Relaxed structures from a DFT study of the reaction Br* + H* → HBr(g) (recombinative desorption) at two bonded surface atoms (Ge-Br and Ge-H) on otherwise H-covered Ge(110)

They can include metastable forms and reference structures, such as a clean host or a free molecule. Learned potentials proposed many of the starting structures, and made any amorphous part.

A slab (BrGe60H23), relaxed in r2SCAN+rVV10 with the first 24 atoms held:
84
Lattice="12.0007 0 0 0 11.3144 0 0 0 25" pbc="T T F"
H 0 0.889 6
H 4 0.889 6
H 8.001 0.889 6
H 2 3.354 6
H 6 3.354 6
H 10.001 3.354 6
H 0 6.546 6
H 4 6.546 6
H 8.001 6.546 6
H 2 9.011 6
H 6 9.011 6
H 10.001 9.011 6
Ge 0 0 7.257
Ge 4 0 7.257
Ge 8.001 0 7.257
Ge 2 4.243 7.257
Ge 6 4.243 7.257
Ge 10.001 4.243 7.257
Ge 0 5.657 7.257
Ge 4 5.657 7.257
Ge 8.001 5.657 7.257
Ge 2 9.9 7.257
Ge 6 9.9 7.257
Ge 10.001 9.9 7.257
Ge 0 1.415 9.235
Ge 4 1.413 9.238
Ge 8 1.415 9.235
Ge 2.001 2.827 9.236
Ge 5.999 2.827 9.236
Ge 10 2.829 9.236
Ge 0.002 7.073 9.235
Ge 4 7.075 9.235
Ge 7.998 7.073 9.235
Ge 2 8.486 9.239
Ge 6 8.486 9.238
Ge 10.001 8.481 9.234
Ge 2 4.244 11.227
Ge 6 4.244 11.227
Ge 10 4.251 11.222
Ge 0.002 5.662 11.229
Ge 4 5.661 11.23
Ge 7.998 5.662 11.229
Ge 1.999 9.896 11.235
Ge 6 9.896 11.235
Ge 10 9.891 11.226
Ge 4 11.311 11.23
Ge 8.003 11.309 11.222
Ge 11.997 11.31 11.222
Ge 4 1.402 13.228
Ge 8.012 1.415 13.206
Ge 11.988 1.416 13.206
Ge 1.997 2.812 13.206
Ge 6.004 2.812 13.206
Ge 10 2.841 13.212
Ge 0 7.071 13.228
Ge 4 7.093 13.222
Ge 8 7.072 13.227
Ge 1.991 8.496 13.243
Ge 6.008 8.496 13.243
Ge 10 8.487 13.227
Ge 4 5.568 15.131
Ge 8.007 0.005 15.183
Ge 11.994 0.006 15.184
Ge 1.972 4.227 15.188
Ge 6.028 4.227 15.187
Ge 10 4.257 15.195
Ge 8.002 5.644 15.2
Ge 11.998 5.644 15.201
Ge 1.984 9.932 15.213
Ge 6.015 9.933 15.213
Ge 10 9.929 15.191
Ge 3.999 11.296 15.21
H 8.019 0.913 16.428
H 11.981 0.913 16.429
H 2.005 3.346 16.45
H 5.996 3.346 16.449
H 10 3.353 16.442
H 10 9.038 16.448
H 4 0.895 16.45
H 0.01 6.531 16.458
H 7.99 6.531 16.457
H 1.938 9.05 16.468
H 6.061 9.052 16.468
Br 3.999 6.836 17.124
